Relaxed surfaces of SO3 (Pna21)

Miller indices refer to the conventional cell with roughly a = 10.8 Å, b = 12.4 Å, c = 5.2 Å. A slab's termination, or an adsorbate's site, needn't be the most stable one. Unless it was free, the lattice is the bulk crystal's, which may come from another functional.

A (101) slab (108 O and 36 S atoms), relaxed in r2SCAN+rVV10 with the first 70 atoms held:
144
Lattice="11.5098 0 0 0 12.312 0 0 0 29.2715" pbc="T T F"
S 1.6 1.821 11.257
O 10.065 8.781 11.372
O 7.026 0.355 11.594
O 4.623 0.975 11.691
O 10.162 6.441 12.019
O 10.825 4.144 12.34
S 7.046 11.215 12.338
O 10.176 1.149 12.525
O 2.46 4.807 12.464
S 9.893 7.977 12.512
O 8.413 10.963 12.561
O 1.589 1.848 12.666
O 7.026 3.531 12.715
O 5.796 8.168 12.699
O 0.827 11.337 12.66
O 4.713 4.133 12.954
O 6.453 5.871 13.031
O 4.071 6.511 12.978
S 10.347 5.229 13.093
O 6.042 11.163 13.327
S 3.467 5.059 13.414
O 8.781 8.004 13.376
O 11.279 8.179 13.355
S 6.225 4.335 13.543
S 5.487 7.083 13.536
O 3.18 9.687 13.659
O 0.141 5.801 13.88
O 9.248 5.181 13.978
O 3.277 12.027 14.305
O 3.94 2.012 14.626
S 0.161 7.253 14.624
O 7.084 1.349 14.75
O 3.291 5.007 14.812
O 1.528 7.505 14.848
S 3.008 10.491 14.798
O 5.452 7.131 14.946
O 0.141 2.625 15.001
O 6.214 4.308 14.952
O 10.421 10.3 14.985
O 9.338 2.023 15.24
O 11.078 0.285 15.317
O 8.695 11.957 15.264
S 3.462 0.927 15.379
O 10.667 7.305 15.613
O 4.394 10.289 15.641
S 8.092 1.097 15.7
O 1.896 10.464 15.662
S 10.85 1.821 15.83
S 10.112 11.385 15.822
O 7.805 8.781 15.945
O 4.766 0.355 16.166
O 2.363 0.975 16.264
O 7.901 6.441 16.591
O 8.564 4.144 16.912
S 4.786 11.215 16.911
O 0.199 4.807 17.036
O 7.916 1.149 17.098
S 7.633 7.977 17.084
O 6.152 10.963 17.134
O 10.838 1.848 17.238
O 10.077 11.337 17.232
O 4.766 3.531 17.287
O 3.535 8.168 17.271
O 2.453 4.133 17.527
O 1.81 6.511 17.55
O 4.193 5.871 17.603
S 8.087 5.229 17.666
O 6.52 8.004 17.949
O 9.019 8.179 17.928
O 3.782 11.163 17.899
O 0.762 8.534 6.718
O 0.819 6.261 7.535
O 4.774 4.859 7.852
S 0.624 7.834 7.929
O 1.43 3.969 7.957
O 9.4 3.749 8.056
O 8.043 8.328 8.196
O 7.06 4.252 8.299
O 6.352 6.609 8.366
O 8.747 6.037 8.475
S 1.038 5.108 8.677
O 2.049 8.049 8.698
S 5.784 5.135 8.791
O 11.064 7.972 8.834
S 8.557 4.472 8.918
S 7.735 7.212 8.991
O 5.438 9.729 9.05
O 2.396 5.7 9.351
O 11.499 5.16 9.62
O 5.538 12.044 9.73
S 2.456 7.19 10.022
O 6.196 2.025 10.057
O 9.342 1.362 10.178
O 5.636 5.053 10.19
O 3.83 7.439 10.192
S 5.277 10.503 10.213
O 8.526 4.37 10.322
O 2.416 2.605 10.421
O 7.658 7.206 10.4
O 1.168 10.299 10.408
O 1.824 0.28 10.74
O 0.095 2.021 10.658
O 10.952 11.956 10.68
S 5.728 0.939 10.817
O 1.474 7.319 11.023
O 6.66 10.297 11.045
S 10.346 1.099 11.127
O 4.162 10.459 11.073
S 0.857 11.381 11.251
S 1.204 5.059 17.992
S 3.963 4.331 18.121
S 3.23 7.085 18.116
O 0.844 9.592 18.218
O 6.977 5.176 18.535
O 9.378 5.8 18.457
O 1.035 11.919 18.856
O 1.778 1.886 19.142
O 4.888 1.379 19.243
S 9.371 7.252 19.223
O 1.03 4.997 19.387
S 0.743 10.394 19.369
O 3.952 4.296 19.528
O 3.204 7.14 19.522
O 10.73 7.496 19.489
O 8.295 10.46 19.538
O 9.402 2.817 19.626
O 7.096 2.154 19.81
O 6.533 12.059 19.823
O 8.89 0.465 19.902
S 1.29 0.819 19.917
S 5.869 1.174 20.233
O 8.329 7.297 20.166
O 2.142 10.141 20.163
O 11.172 10.399 20.273
S 8.604 1.983 20.432
S 7.964 11.522 20.398
O 2.605 0.209 20.656
O 0.217 0.906 20.827
S 2.618 11.074 21.418
O 5.644 1.24 21.621
O 3.984 10.779 21.58
O 8.555 2.012 21.837
O 7.935 11.459 21.803
O 1.646 11.052 22.434

A (201) slab (108 O and 36 S atoms), relaxed in r2SCAN+rVV10 with the first 58 atoms held:
144
Lattice="12.312 0 0 0 14.5094 0 0 0 26.4502" pbc="T T F"
O 11.957 5.576 11.423
O 6.511 12.83 11.423
O 2.023 4.958 11.603
S 1.097 6.286 11.646
O 4.133 12.213 11.603
S 5.059 13.541 11.646
O 10.3 3.85 11.702
O 8.168 11.105 11.702
S 7.253 2.55 11.753
O 8.781 6.635 11.788
S 11.215 9.805 11.753
O 9.687 13.89 11.788
O 2.625 2.688 12.105
O 3.531 9.943 12.105
O 0.285 3.331 12.224
O 5.871 10.586 12.224
O 7.505 1.324 12.396
O 7.305 3.814 12.375
S 11.385 4.407 12.399
O 6.441 6.747 12.432
O 10.963 8.578 12.396
O 11.163 11.069 12.375
S 7.083 11.662 12.399
O 12.027 14.002 12.432
S 1.821 3.709 12.638
S 4.335 10.964 12.638
S 7.977 7.158 12.815
S 10.491 14.412 12.815
O 4.144 6.219 12.946
O 1.149 6.893 12.917
O 2.012 13.474 12.946
O 5.007 14.148 12.917
O 10.464 1.231 13.285
O 8.004 8.486 13.285
S 5.229 6.91 13.51
S 0.927 14.165 13.51
O 11.337 4.885 13.726
O 7.131 12.14 13.726
O 0.975 0.977 14.003
O 1.848 4.164 13.972
O 5.181 8.232 14.003
O 4.308 11.419 13.972
O 4.807 3.274 14.054
O 8.179 6.108 14.053
O 1.349 10.528 14.054
O 10.289 13.363 14.053
O 5.801 5.921 14.668
O 0.355 13.175 14.668
O 6.511 1.907 15.05
O 11.957 9.162 15.05
O 4.133 1.29 15.23
O 2.023 8.544 15.23
O 8.168 0.182 15.329
S 5.059 2.617 15.273
O 10.3 7.436 15.329
S 1.097 9.872 15.273
S 7.253 6.136 15.381
S 11.215 13.391 15.381
O 1.215 3.444 6.853
O 4.941 10.699 6.853
O 11.794 2.008 7.732
O 6.674 9.262 7.732
O 10.123 0.284 8.019
O 1.857 1.402 7.96
S 0.919 2.732 8.027
O 8.345 7.539 8.019
O 4.299 8.657 7.96
S 5.237 9.987 8.027
O 8.714 3.093 8.133
O 9.754 10.348 8.133
O 3.732 6.357 8.401
O 2.424 13.612 8.401
O 6.049 7.023 8.553
O 0.107 14.278 8.553
S 11.204 0.846 8.718
S 7.264 8.1 8.718
O 6.4 3.235 8.829
O 12.068 10.49 8.829
S 1.652 0.131 8.968
S 4.504 7.386 8.968
S 7.945 3.6 9.197
S 10.523 10.855 9.197
O 0.921 3.277 9.328
O 5.235 10.532 9.328
O 4.101 2.729 9.353
O 2.055 9.983 9.353
O 8.021 4.915 9.695
O 10.448 12.17 9.695
S 5.2 3.374 9.946
S 0.956 10.629 9.946
O 11.159 1.331 10.043
O 7.309 8.585 10.043
O 1.701 0.558 10.309
O 4.455 7.813 10.309
O 8.151 2.515 10.4
O 1.355 6.944 10.429
O 10.317 9.769 10.4
O 4.801 14.199 10.429
O 5.186 4.684 10.471
O 0.97 11.938 10.471
O 5.783 2.342 11.044
O 0.373 9.596 11.044
O 9.578 3.019 15.34
O 8.89 10.273 15.34
O 2.635 6.289 15.78
O 3.521 13.544 15.78
O 0.29 6.925 15.879
O 5.866 14.18 15.879
O 11.171 0.151 15.991
S 7.09 0.742 16.039
O 11.9 3.011 16.018
O 7.498 4.917 16.035
O 7.298 7.406 15.991
S 11.378 7.997 16.039
O 6.568 10.266 16.018
O 10.97 12.172 16.035
S 4.331 0.062 16.296
S 1.825 7.317 16.296
S 10.386 3.509 16.381
S 8.082 10.764 16.381
O 4.996 3.227 16.54
O 1.16 10.482 16.54
O 1.839 2.325 16.561
O 4.317 9.58 16.561
O 10.422 4.846 16.827
O 8.046 12.101 16.827
S 0.796 3.094 17.109
S 5.36 10.349 17.109
O 7.156 1.222 17.361
O 11.312 8.476 17.361
O 4.297 0.544 17.617
O 10.097 2.505 17.629
O 0.932 4.415 17.584
O 1.859 7.798 17.617
O 8.371 9.76 17.629
O 5.224 11.669 17.584
O 0.145 2.143 18.257
O 6.011 9.398 18.257
S 11.026 2.498 18.974
S 7.442 9.752 18.974
O 11.076 3.788 19.535
O 7.392 11.043 19.535
O 10.666 1.322 19.653
O 7.802 8.576 19.653

A (031) slab (144 O and 48 S atoms), relaxed in r2SCAN+rVV10 with the first 84 atoms held:
192
Lattice="10.3179 0 0 0 19.64 0 0 0 28.4772" pbc="T T F"
S 2.08 9.647 11.399
S 3.079 19.467 11.399
O 7.333 4.348 11.534
O 8.143 14.168 11.534
O 3.721 1.273 11.791
O 1.438 11.093 11.791
O 1.561 0.087 11.925
O 3.598 9.907 11.925
O 7.286 7.112 12.032
O 8.191 16.932 12.032
O 6.646 2.01 12.085
S 8.902 7.349 12.1
O 8.831 11.83 12.085
S 6.575 17.169 12.1
O 1.487 8.62 12.164
O 3.672 18.44 12.164
O 9.516 6.345 12.874
O 5.049 7.099 12.907
O 8.88 8.75 12.946
O 5.96 16.165 12.874
O 0.11 16.919 12.907
O 6.597 18.57 12.946
O 2.175 5.684 13.195
O 2.984 15.504 13.195
S 3.743 1.8 13.34
O 4.094 3.159 13.278
S 1.416 11.62 13.34
O 1.065 12.979 13.278
O 10.207 0.958 13.411
S 6.372 6.942 13.358
O 5.269 10.778 13.411
S 9.104 16.762 13.358
S 1.214 0.484 13.468
S 3.945 10.304 13.468
O 2.127 1.815 13.585
O 3.032 11.635 13.585
O 9.253 3.727 13.983
O 6.224 13.547 13.983
O 6.72 8.365 14.076
O 8.757 18.185 14.076
O 4.358 0.829 14.155
O 6.834 5.872 14.152
O 0.801 10.649 14.155
O 8.643 15.692 14.152
O 3.484 9.299 14.343
O 1.675 19.119 14.343
S 8.238 8.823 14.442
S 7.239 18.643 14.442
S 2.08 5.673 14.596
S 3.079 15.493 14.596
O 7.333 0.374 14.732
O 8.143 10.194 14.732
O 1.438 7.119 14.988
O 3.721 16.939 14.988
O 3.598 5.933 15.122
O 1.561 15.753 15.122
O 7.286 3.138 15.23
O 8.191 12.958 15.23
S 8.902 3.375 15.298
O 8.831 7.856 15.282
S 6.575 13.195 15.298
O 6.646 17.676 15.282
O 1.487 4.646 15.361
O 3.672 14.466 15.361
O 9.516 2.371 16.072
O 5.049 3.126 16.105
O 8.88 4.776 16.143
O 5.96 12.191 16.072
O 0.11 12.946 16.105
O 6.597 14.596 16.143
O 2.175 1.71 16.392
O 2.984 11.53 16.392
S 1.416 7.646 16.537
O 1.065 9.005 16.475
S 3.743 17.466 16.537
O 4.094 18.825 16.475
S 6.372 2.968 16.555
O 5.269 6.804 16.608
S 9.104 12.788 16.555
O 10.207 16.624 16.608
S 3.945 6.33 16.666
S 1.214 16.15 16.666
O 3.032 7.662 16.783
O 2.127 17.482 16.783
O 3.057 3.625 6.824
O 2.102 13.445 6.824
O 6.173 1.941 7.586
O 9.304 11.761 7.586
S 3.098 3.698 8.226
S 2.061 13.518 8.226
O 3.754 5.158 8.557
O 1.405 14.978 8.557
O 1.571 4.024 8.683
O 3.588 13.844 8.683
O 8.156 1.296 8.79
O 7.321 11.116 8.79
S 6.537 1.545 8.884
S 8.94 11.365 8.884
O 3.65 2.718 9.077
O 1.509 12.538 9.077
O 5.937 0.516 9.633
O 0.086 1.263 9.639
O 9.54 10.336 9.633
O 5.073 11.083 9.639
O 6.583 2.924 9.753
O 8.893 12.744 9.753
O 4.119 7.113 9.935
O 1.039 16.933 9.935
O 2.175 9.651 9.998
O 2.984 19.471 9.998
S 9.088 1.105 10.112
O 10.2 4.933 10.137
S 3.742 5.767 10.08
S 6.389 10.925 10.112
O 5.277 14.753 10.137
S 1.417 15.587 10.08
S 1.205 4.464 10.22
S 3.954 14.284 10.22
O 2.125 5.808 10.289
O 3.034 15.628 10.289
O 9.254 7.704 10.788
O 6.223 17.524 10.788
O 8.627 0.019 10.882
O 8.751 2.515 10.856
O 6.85 9.839 10.882
O 6.726 12.335 10.856
O 4.337 4.839 10.957
O 0.822 14.659 10.957
O 1.671 3.491 11.125
O 3.488 13.311 11.125
S 7.239 2.977 11.251
S 8.238 12.797 11.251
O 6.257 9.533 17.102
O 9.22 19.353 17.102
O 6.831 1.892 17.34
O 6.721 4.387 17.27
O 8.646 11.712 17.34
O 8.755 14.207 17.27
O 0.808 6.671 17.352
O 4.351 16.491 17.352
O 3.478 5.332 17.545
O 1.681 15.152 17.545
S 8.246 4.825 17.649
S 7.231 14.645 17.649
S 2.104 1.672 17.798
S 3.055 11.492 17.798
O 8.157 6.19 17.962
O 7.32 16.01 17.962
O 1.389 3.072 18.223
O 3.77 12.892 18.223
O 3.61 2.01 18.306
O 1.549 11.83 18.306
O 8.186 8.961 18.414
S 6.576 9.216 18.436
O 7.291 18.781 18.414
S 8.901 19.036 18.436
O 1.574 0.598 18.544
O 8.832 3.83 18.456
O 3.585 10.418 18.544
O 6.645 13.65 18.456
O 8.892 0.823 19.226
O 5.929 8.234 19.212
O 6.585 10.643 19.226
O 9.548 18.054 19.212
O 0.079 8.91 19.363
O 5.08 18.73 19.363
O 5.262 2.999 19.743
O 0.919 4.915 19.732
O 10.215 12.819 19.743
O 4.24 14.735 19.732
S 3.977 2.433 19.843
S 1.364 3.584 19.779
S 9.056 8.815 19.784
S 1.182 12.253 19.843
S 3.795 13.404 19.779
S 6.421 18.635 19.784
O 2.98 3.707 19.995
O 2.179 13.527 19.995
O 6.753 0.459 20.417
O 8.724 10.279 20.417
O 0.845 2.567 20.605
O 8.532 7.796 20.601
O 4.314 12.387 20.605
O 6.945 17.616 20.601
S 8.282 0.958 20.74
O 3.602 1.411 20.736
S 7.195 10.778 20.74
O 1.557 11.231 20.736
O 8.154 2.338 20.967
O 7.323 12.158 20.967
O 8.915 0.039 21.598
O 6.562 9.859 21.598

A (121) slab (108 O and 36 S atoms), relaxed in r2SCAN+rVV10 with the first 71 atoms held:
144
Lattice="11.5098 0 0 4.5206 15.3367 0 0 0 28.4312" pbc="T T F"
S 5.727 12.279 11.185
O 8.714 13.16 11.362
O 11.508 12.04 11.71
O 6.331 13.705 11.701
O 7.805 1.148 11.766
O 10.176 6.943 11.811
O 10.421 2.939 11.901
S 3.008 3.204 11.865
O 8.474 10.759 11.972
O 13.911 12.597 12.002
S 12.153 15.16 12.201
O 13.099 7.421 12.341
O 5.551 11.404 12.276
O 4.394 2.539 12.422
O 3.277 4.731 12.385
O 1.896 2.667 12.543
S 7.748 13.831 12.49
O 8.056 15.201 12.465
O 11.041 14.666 12.911
O 13.539 14.818 12.998
O 8.695 4.103 13.113
S 10.112 3.311 13.22
O 7.026 8.743 13.384
O 10.825 9.458 13.448
O 11.078 4.585 13.537
S 13.931 13.318 13.465
O 7.084 5.778 13.716
O 7.712 13.029 13.651
O 15.298 13.388 13.795
O 4.713 9.083 13.935
O 13.97 9.917 13.943
O 6.152 2.19 14.021
S 4.786 2.526 13.992
S 3.462 5.064 13.97
O 3.94 6.384 14.012
O 0.92 0.512 14.141
O 10.077 2.431 14.323
O 4.766 4.135 14.261
S 8.092 5.009 14.329
O 12.927 12.771 14.29
O 9.338 6.026 14.512
S 6.225 8.894 14.528
O 10.162 11.493 14.56
O 2.363 4.575 14.709
O 11.651 6.652 14.679
S 10.347 9.88 14.7
O 3.782 1.895 14.755
S 10.85 5.513 14.865
S 3.467 9.553 14.856
O 6.453 10.433 15.033
O 9.248 9.314 15.381
O 4.071 10.978 15.371
O 10.065 13.758 15.436
S 0.748 0.477 15.535
O 7.916 4.217 15.482
O 8.16 0.213 15.572
O 6.214 8.033 15.643
O 11.651 9.87 15.673
O 3.291 8.678 15.947
S 9.893 12.433 15.872
O 10.838 4.694 16.012
O 1.016 2.005 16.056
O 5.796 12.475 16.136
O 6.654 15.15 16.092
S 5.487 11.105 16.161
O 15.666 15.277 16.213
O 8.781 11.939 16.582
O 11.279 12.092 16.669
O 6.435 1.377 16.784
S 7.852 0.585 16.89
S 11.671 10.592 17.136
O 5.297 6.174 6.846
S 5.186 6.021 8.238
O 12.641 5.539 8.274
O 6.606 5.35 8.699
O 4.117 5.399 8.911
O 5.435 7.512 8.851
O 10.941 6.79 9.435
S 12.339 5.96 9.58
O 9.307 11.491 9.721
O 13.075 12.182 9.77
O 13.328 7.232 9.86
O 9.342 8.484 10.03
O 8.425 4.934 10.218
S 7.055 5.251 10.265
O 6.985 11.812 10.262
O 4.726 12.628 10.261
O 3.176 3.235 10.47
S 5.682 7.755 10.451
O 6.123 9.086 10.529
O 7.017 6.844 10.623
S 10.347 7.715 10.645
O 12.285 5.13 10.718
O 11.613 8.726 10.798
O 13.941 9.313 10.927
S 8.493 11.62 10.859
O 12.422 14.221 10.887
O 6.081 4.556 11.009
S 12.611 12.598 11.028
O 4.623 7.197 11.197
S 13.116 8.198 11.167
O 5.034 5.938 17.063
O 8.679 6.807 17.125
O 8.803 1.87 17.218
O 4.807 3.035 17.335
O 5.458 10.295 17.312
O 13.035 10.671 17.47
S 1.198 2.338 17.644
O 2.721 6.313 17.587
O 11.997 7.204 17.559
O 1.698 3.65 17.681
O 8.366 14.755 17.74
S 7.007 15.115 17.685
O 2.489 1.394 17.945
S 5.807 2.286 17.985
O 10.66 10.053 17.957
O 12.348 15.031 17.982
O 7.044 3.316 18.181
S 4.22 6.109 18.199
O 11.594 1.869 18.369
O 9.36 3.934 18.371
S 8.263 7.13 18.429
O 7.884 8.715 18.367
O 5.969 14.509 18.416
S 8.556 2.795 18.55
S 12.981 6.827 18.495
O 4.476 7.647 18.683
O 13.61 8.237 18.995
O 5.618 1.514 19.146
O 7.287 6.423 19.164
O 4.186 5.247 19.312
O 9.635 7.246 19.29
O 7.623 10.931 19.309
O 12.769 5.96 19.584
O 8.523 1.986 19.7
S 7.631 9.59 19.727
S 3.516 8.352 19.811
O 3.83 9.72 19.762
O 9.1 9.383 20.412
O 6.644 8.967 20.517
S 9.693 7.911 20.784
O 3.47 7.557 20.972
O 11.064 8.13 21.015
O 8.816 7.232 21.649

A (021) slab (108 O and 36 S atoms), relaxed in r2SCAN+rVV10 with the first 72 atoms held:
144
Lattice="10.3179 0 0 0 15.9891 0 0 0 28.5486" pbc="T T F"
O 3.598 0.027 11.402
S 9.104 7.03 11.436
O 2.984 5.765 11.527
O 4.358 10.822 11.475
O 8.757 8.568 11.855
O 1.675 9.537 11.93
O 1.487 14.803 11.894
O 1.065 3.307 12.113
S 7.239 9.09 12.122
O 7.333 10.491 12.131
O 7.286 13.3 12.066
S 8.902 13.545 12.086
S 1.416 1.988 12.446
O 8.643 6.141 12.427
O 8.88 15.086 12.634
O 5.269 1.178 12.684
O 3.032 2.053 12.684
O 6.224 4.005 12.691
S 3.945 0.725 12.835
S 3.079 6.035 12.903
O 5.049 13.462 12.926
O 3.721 7.53 12.997
O 9.516 12.716 13.045
O 6.646 8.311 13.138
O 0.801 1.2 13.439
O 1.561 6.394 13.366
S 6.372 13.397 13.399
O 2.175 12.133 13.491
O 6.72 14.935 13.819
O 3.672 5.181 13.857
O 3.484 15.905 13.893
O 8.191 3.678 14.03
S 6.575 3.924 14.049
O 8.143 0.87 14.095
O 4.094 9.675 14.077
S 8.238 15.457 14.086
S 3.743 8.356 14.41
O 6.834 12.508 14.391
O 6.597 5.465 14.598
O 10.207 7.545 14.648
O 2.127 8.42 14.647
O 9.253 10.372 14.655
S 1.214 7.092 14.799
O 0.11 3.84 14.89
S 2.08 12.403 14.866
O 5.96 3.094 15.009
O 1.438 13.898 14.961
O 8.831 14.678 15.102
O 3.598 12.762 15.33
S 9.104 3.776 15.363
O 4.358 7.567 15.403
O 2.984 2.511 15.455
O 8.757 5.314 15.782
O 1.487 11.549 15.821
O 1.675 6.283 15.857
O 1.065 0.053 16.041
S 7.239 5.836 16.049
O 7.286 10.045 15.994
S 8.902 10.291 16.013
O 7.333 7.237 16.059
O 8.643 2.887 16.355
S 1.416 14.723 16.373
O 6.224 0.751 16.619
O 8.88 11.832 16.562
O 5.269 13.912 16.612
O 3.032 14.788 16.611
S 3.079 2.781 16.83
S 3.945 13.46 16.763
O 3.721 4.276 16.925
O 5.049 10.208 16.854
O 9.516 9.462 16.972
O 6.646 5.056 17.066
O 9.428 1.024 6.93
O 3.052 8.809 7.677
O 7.369 0.644 8.132
S 8.985 0.881 8.256
O 6.215 7.298 8.756
O 5.084 0.767 8.895
O 8.944 2.397 8.857
S 3.101 9.159 9.037
O 3.756 10.658 9.063
O 9.531 0.003 9.212
S 6.383 0.714 9.43
O 1.577 9.569 9.429
O 2.176 15.38 9.559
O 6.705 2.256 9.88
O 4.128 12.847 10.023
O 8.184 6.95 10.093
S 6.569 7.189 10.113
O 3.663 8.37 10.062
S 8.204 2.741 10.276
O 8.146 4.145 10.294
S 3.755 11.555 10.435
O 6.823 15.802 10.421
O 2.139 11.638 10.643
O 6.596 8.727 10.668
O 10.213 10.763 10.67
O 9.254 13.628 10.728
S 1.214 10.311 10.847
O 0.103 7.084 10.941
S 2.082 15.649 10.934
O 1.442 1.167 11.028
O 5.959 6.343 11.057
O 8.724 1.93 11.306
O 1.561 3.16 17.283
S 6.37 10.132 17.336
O 2.234 8.995 17.401
O 0.807 13.933 17.367
O 3.661 1.919 17.782
O 6.724 11.669 17.757
O 3.477 12.66 17.824
O 8.168 0.421 17.991
S 6.562 0.689 17.984
O 4.149 6.399 18.035
S 8.245 12.185 18.029
O 8.147 13.586 18.05
O 6.831 9.232 18.314
S 3.752 5.088 18.352
O 6.592 2.242 18.481
O 10.202 4.385 18.492
O 2.142 5.199 18.57
S 1.185 3.888 18.698
S 2.124 9.195 18.79
O 0.073 0.541 18.907
O 1.445 10.665 18.949
O 5.918 15.869 18.94
O 8.847 11.39 19.024
O 3.633 9.578 19.269
S 9.056 0.537 19.355
O 4.325 4.276 19.35
O 8.739 2.097 19.699
O 1.547 8.277 19.689
O 1.595 3.09 19.783
S 7.217 2.665 19.932
O 7.356 4.062 19.881
O 1.018 12.761 20.086
S 1.402 11.444 20.391
O 8.538 15.686 20.359
O 5.28 10.718 20.6
O 3.019 11.542 20.636
S 3.968 10.225 20.732
O 6.588 1.939 20.961
O 0.814 10.619 21.368
O 3.519 9.367 21.753
